Relaxed point defects in ZrAl3 (Pm-3m)

Each is one defect in a periodic cell, named by the atoms that it adds and removes. Nearby atoms may have rearranged, and its site needn't be the most stable one. Unless it was free, the lattice is the bulk crystal's, which may come from another functional.

One Zr vacancy (Al36Zr11), relaxed in r2SCAN:
47
Lattice="4.0855 8.1711 4.0855 4.0855 4.0855 -8.1711 -8.1711 4.0855 4.0855" pbc="T T T"
Al 2.105 4.086 -6.19
Al 4.082 6.072 -6.188
Al 2.043 2.043 -4.086
Zr 0.002 4.086 -4.087
Al 2.054 6.111 -4.096
Zr 0.012 8.163 -4.092
Zr 4.084 8.171 -4.084
Al 6.188 10.27 -4.082
Al -0.004 6.138 -2.059
Al -2.108 8.165 -2.108
Al -0.003 10.198 -2.061
Al 4.096 10.231 -2.054
Al 0.003 1.992 -1.983
Al -2.043 4.086 -2.043
Al 2.027 4.084 -2.029
Al 4.086 6.128 -2.043
Al 2.042 8.171 -2.042
Al 2.029 12.258 -2.027
Al -1.983 1.992 0.003
Zr -4.087 4.086 0.002
Zr 0.004 4.11 0.004
Al -2.059 6.138 -0.004
Al 2.061 6.144 0.003
Zr -4.092 8.163 0.012
Zr 0 8.171 0
Zr 4.092 8.18 -0.012
Al -2.061 10.198 -0.003
Al 2.059 10.204 0.004
Zr -0.004 12.232 -0.004
Al 1.983 14.35 -0.003
Al -4.086 2.043 2.043
Al -2.029 4.084 2.027
Al 2.043 4.086 2.043
Al -2.042 8.171 2.042
Al -2.027 12.258 2.029
Al -0.003 14.35 1.983
Al -6.19 4.086 2.105
Al -4.096 6.111 2.054
Al 0.003 6.144 2.061
Al 2.108 8.178 2.108
Al 0.004 10.204 2.059
Al -6.188 6.072 4.082
Al -2.043 6.128 4.086
Zr -4.084 8.171 4.084
Zr -0.012 8.18 4.092
Al -2.054 10.231 4.096
Al -4.082 10.27 6.188

One Al vacancy (Al35Zr12), relaxed in r2SCAN:
47
Lattice="4.0855 8.1711 4.0855 4.0855 4.0855 -8.1711 -8.1711 4.0855 4.0855" pbc="T T T"
Al 2.08 4.115 -6.127
Al 6.091 8.142 -6.13
Al -2.044 6.129 -4.082
Al 2.078 6.13 -4.109
Zr 0 8.171 -4.086
Zr 4.09 8.195 -4.064
Al 6.128 10.214 -4.086
Al 4.081 6.13 -2.069
Al 0.005 2.041 -2.017
Al -2.04 4.086 -2.043
Al 2.043 4.086 -2.043
Al 0.001 6.135 -2.048
Al -4.082 6.158 -2.041
Al -2.077 8.197 -2.044
Al 2.044 8.171 -2.044
Al 0.021 10.215 -2.041
Al 4.097 10.221 -2.042
Al 2.043 12.257 -2.043
Al -2.008 2.042 0.028
Zr -0.002 4.105 -0.025
Al -6.124 6.13 0.003
Al -2.043 6.128 0
Al 2.039 6.127 -0.003
Zr -4.083 8.152 0.025
Zr -0.001 8.175 0.003
Zr 4.086 8.171 0
Al -2.078 10.214 -0.028
Al 2.045 10.216 -0.002
Zr -0.002 12.258 0.009
Zr 4.089 12.255 -0.004
Al -6.13 4.085 2.044
Al -2.008 4.06 2.044
Al -4.087 6.121 2.048
Al -0.004 6.099 2.041
Al -2.045 8.17 2.043
Al 2.043 8.173 2.041
Al 0 10.214 2.043
Al -2.043 12.255 2.044
Al -6.164 6.126 4.109
Al -2.042 6.128 4.082
Zr -4.089 8.173 4.089
Zr 0.002 8.17 4.077
Al -2.045 10.212 4.088
Zr 0.001 12.253 4.083
Al -4.097 10.206 6.128
Al -0.021 10.213 6.127
Zr -4.09 12.232 8.15
